Relaxed structures: AlSiTe

Sheets with different numbers of (0001) layers were taken from layered AlSiTe, stacked as in the bulk. Indices refer to the conventional cell of the ordered crystal (R-3m). Each sheet stands free in vacuum, and its atoms and in-plane lattice relaxed.

AlSiTe (R-3m), relaxed in LDA+SOC (our DFT code):
{"group": "R-3m", "cell": {"a": 3.953, "c": 34.644}, "sites": [["Al", "6c", 0, 0, 0.2469], ["Si", "6c", 0, 0, 0.1772], ["Te", "6c", 0, 0, 0.3821]]}

A sheet of AlSiTe (R-3m), 1 layer, relaxed in r2SCAN+rVV10 (our DFT code):
6
Lattice="3.9937 0 0 -1.9969 3.4587 0 0 0 21.2629" pbc="T T F"
Te 0 2.306 6.54
Al 1.997 1.153 7.832
Si 1.997 1.153 10.264
Si 0 0 10.999
Al 0 0 13.431
Te 0 2.306 14.722

A sheet of AlSiTe (R-3m), 1 layer, relaxed in rVV10 (Quantum ESPRESSO):
6
Lattice="4.0457 0 0 -2.0229 3.5037 0 0 0 21.2629" pbc="T T F"
Te 0 2.336 6.483
Al 2.023 1.168 7.805
Si 2.023 1.168 10.259
Si 0 0 11.004
Al 0 0 13.458
Te 0 2.336 14.78

A sheet of AlSiTe (R-3m), 1 layer, relaxed in LDA+SOC (our DFT code):
6
Lattice="3.9512 0 0 -1.9756 3.4219 0 0 0 21.2629" pbc="T T F"
Te 0 2.281 6.553
Al 1.976 1.141 7.851
Si 1.976 1.141 10.267
Si 0 0 10.996
Al 0 0 13.412
Te 0 2.281 14.71

A sheet of AlSiTe (R-3m), 2 layers, relaxed in r2SCAN+rVV10 (our DFT code):
12
Lattice="3.9936 0 0 -1.9968 3.4586 0 0 0 33.0403" pbc="T T F"
Te 0 2.306 6.536
Al 1.997 1.153 7.828
Si 1.997 1.153 10.26
Si 0 0 10.994
Al 0 0 13.426
Te 0 2.306 14.72
Te 0 0 18.321
Al 0 2.306 19.615
Si 0 2.306 22.046
Si 1.997 1.153 22.78
Al 1.997 1.153 25.212
Te 0 0 26.504

A sheet of AlSiTe (R-3m), 2 layers, relaxed in rVV10 (Quantum ESPRESSO):
12
Lattice="4.0461 0 0 -2.0231 3.5041 0 0 0 33.0403" pbc="T T F"
Te 0 2.336 6.48
Al 2.023 1.168 7.801
Si 2.023 1.168 10.254
Si 0 0 10.997
Al 0 0 13.45
Te 0 2.336 14.773
Te 0 0 18.267
Al 0 2.336 19.591
Si 0 2.336 22.043
Si 2.023 1.168 22.786
Al 2.023 1.168 25.24
Te 0 0 26.56

A sheet of AlSiTe (R-3m), 2 layers, relaxed in LDA+SOC (our DFT code):
12
Lattice="3.9515 0 0 -1.9758 3.4221 0 0 0 33.0403" pbc="T T F"
Te 0 2.281 6.667
Al 1.976 1.141 7.965
Si 1.976 1.141 10.382
Si 0 0 11.11
Al 0 0 13.526
Te 0 2.281 14.83
Te 0 0 18.21
Al 0 2.281 19.514
Si 0 2.281 21.93
Si 1.976 1.141 22.658
Al 1.976 1.141 25.075
Te 0 0 26.373
